Relaxed structures from a DFT study of gaseous Ta(NtBu)(OH)2; name: (tert-butylimido)dihydroxotantalum

They can include metastable forms and fragments. An ion may have rearranged or come apart. Learned potentials proposed many of the starting structures.

The neutral form of Ta(NtBu)(OH)2 (4 C, 11 H, 1 N, 2 O and 1 Ta atoms, doublet), relaxed in ωB97X-D3(BJ):
19
pbc="F F F"
Ta -1.796 -0.742 1.563
C 1.433 -0.953 -0.745
C 0.494 0.23 -0.464
C 1.277 1.382 0.183
C -0.16 0.705 -1.769
N -0.544 -0.204 0.438
H 1.883 -1.315 0.192
H 2.243 -0.658 -1.432
H 0.873 -1.784 -1.201
H 2.081 1.738 -0.482
H 0.604 2.225 0.4
H 1.73 1.049 1.13
H -0.852 1.538 -1.569
H -0.733 -0.114 -2.231
H 0.602 1.048 -2.488
O -2.678 -2.406 1.192
H -2.659 -3.111 0.543
O -2.074 0.296 3.154
H -1.723 1.077 3.585

The cation of Ta(NtBu)(OH)2 (4 C, 11 H, 1 N, 2 O and 1 Ta atoms, charge +1, singlet), relaxed in ωB97X-D3(BJ):
19
pbc="F F F"
Ta -2.281 -0.384 1.117
C 1.048 -1.113 -0.725
C 0.375 0.247 -0.511
C 1.219 1.148 0.398
C 0.079 0.935 -1.85
N -0.905 0.014 0.148
H 1.23 -1.616 0.237
H 2.018 -0.977 -1.226
H 0.425 -1.764 -1.358
H 2.193 1.348 -0.072
H 0.717 2.112 0.57
H 1.403 0.662 1.369
H -0.43 1.898 -1.695
H -0.549 0.297 -2.49
H 1.023 1.129 -2.381
O -2.321 -2.234 1.316
H -1.804 -3.014 1.084
O -2.047 0.399 2.789
H -1.395 0.913 3.28

The anion of Ta(NtBu)(OH)2 (4 C, 11 H, 1 N, 2 O and 1 Ta atoms, charge -1, singlet), relaxed in ωB97X-D3(BJ):
19
pbc="F F F"
Ta -1.776 -0.78 1.62
C 1.412 -0.963 -0.811
C 0.486 0.212 -0.445
C 1.324 1.33 0.204
C -0.177 0.754 -1.724
N -0.52 -0.231 0.466
H 1.87 -1.371 0.104
H 2.213 -0.656 -1.509
H 0.823 -1.768 -1.279
H 2.121 1.696 -0.471
H 0.67 2.176 0.471
H 1.786 0.954 1.131
H -0.855 1.584 -1.468
H -0.785 -0.037 -2.192
H 0.572 1.112 -2.455
O -2.653 -2.505 1.318
H -2.443 -3.085 0.584
O -2.238 0.363 3.142
H -1.83 1.215 3.312
